Relaxed point defects in GeCd14Se16 (I-42m)

Each is one defect in a periodic cell, named by the atoms that it adds and removes. Nearby atoms may have rearranged, and its site needn't be the most stable one. Unless it was free, the lattice is the bulk crystal's, which may come from another functional.

One interstitial Cu atom (Cd28CuGe2Se32, net moment 0.8 μB), relaxed in r2SCAN+rVV10 with the lattice free:
63
Lattice="-12.0688 0 0 0 -12.0688 0 0 0 12.0805" pbc="T T T"
Cd -8.939 -8.94 0.016
Cd -3.127 -3.129 0.016
Se -7.343 -7.344 1.273
Se -4.724 -4.725 1.273
Se -10.595 -10.596 1.406
Se -1.472 -1.473 1.406
Se -4.528 -10.529 1.518
Se -1.539 -7.539 1.518
Se -10.528 -4.53 1.518
Se -7.538 -1.54 1.518
Cd -6.195 -8.974 2.882
Cd -8.973 -6.196 2.882
Cd -3.094 -5.873 2.882
Cd -5.871 -3.095 2.882
Cd -2.969 -11.995 3.033
Cd -0.073 -9.099 3.033
Cd -11.994 -2.97 3.033
Cd -9.098 -0.074 3.033
Se -7.547 -10.556 4.478
Se -10.555 -7.548 4.478
Se -1.511 -4.521 4.478
Se -4.52 -1.513 4.478
Se -1.405 -10.663 4.632
Se -4.649 -7.418 4.614
Se -7.417 -4.65 4.614
Se -10.661 -1.406 4.632
Cd -9.094 -9.095 6.008
Cd -2.973 -9.095 6.016
Ge -6.033 -6.034 6.012
Cd 0.001 -6.034 6.012
Cd -9.094 -2.974 6.016
Cd -2.973 -2.974 6.008
Cd -6.033 0 6.012
Cu 0.001 0 6.012
Se -10.661 -10.663 7.392
Se -7.417 -7.418 7.41
Se -4.649 -4.65 7.41
Se -1.405 -1.406 7.392
Se -4.52 -10.556 7.545
Se -1.511 -7.548 7.545
Se -10.555 -4.521 7.545
Se -7.547 -1.513 7.545
Cd -9.098 -11.995 8.991
Cd -11.994 -9.099 8.991
Cd -0.073 -2.97 8.991
Cd -2.969 -0.074 8.991
Cd -5.871 -8.974 9.142
Cd -3.094 -6.196 9.142
Cd -8.973 -5.873 9.142
Cd -6.195 -3.095 9.142
Se -7.538 -10.529 10.506
Se -10.528 -7.539 10.506
Se -1.539 -4.53 10.506
Se -4.528 -1.54 10.506
Se -1.472 -10.596 10.618
Se -10.595 -1.473 10.618
Se -4.724 -7.344 10.751
Se -7.343 -4.725 10.751
Cd -3.127 -8.94 12.008
Cd -8.939 -3.129 12.008
Cd 0.001 -6.034 12.052
Cd -6.033 0 12.052
Ge 0.001 0 12.052
